Relaxed surfaces of CuMo2N3 (P-6m2)

Miller indices refer to the conventional cell with roughly a = 2.9 Å, c = 8.9 Å. A slab's termination, or an adsorbate's site, needn't be the most stable one. Unless it was free, the lattice is the bulk crystal's, which may come from another functional.

A (0001) slab with Mo2N3 beyond the crystal's formula (1 Cu, 4 Mo and 6 N atoms), relaxed in r2SCAN:
11
Lattice="2.874 0 0 -1.437 2.489 0 0 0 28.7626" pbc="T T F"
N 0 0 7.346
Mo 0 1.659 8.462
N 0 0 9.941
Mo 0 1.659 11.314
N 0 0 12.533
Cu 0 0 14.381
N 0 0 16.23
Mo 0 1.659 17.449
N 0 0 18.821
Mo 0 1.659 20.3
N 0 0 21.417

A (0001) slab (4 Cu, 8 Mo and 12 N atoms), relaxed in r2SCAN:
24
Lattice="2.874 0 0 0 4.978 0 0 0 32.4624" pbc="T T F"
Cu 1.314 0.887 8.014
N 2.751 0.036 9.083
N 1.314 2.518 9.159
Mo 1.314 4.164 10.311
Mo 2.751 1.715 10.402
N 2.751 0.026 11.76
N 1.314 2.536 11.785
Mo 2.751 1.695 13.181
Mo 1.314 4.189 13.167
N 2.751 0.031 14.387
N 1.314 2.528 14.391
Cu 2.751 0.019 16.239
Cu 1.314 2.523 16.239
N 2.751 0.017 18.091
N 1.314 2.515 18.088
Mo 2.751 1.681 19.295
Mo 1.314 4.175 19.315
N 2.751 0.02 20.706
N 1.314 2.519 20.702
Mo 2.751 1.68 22.072
Mo 1.314 4.176 22.18
N 2.751 0.033 23.357
N 1.314 2.493 23.384
Cu 2.751 1.645 24.578
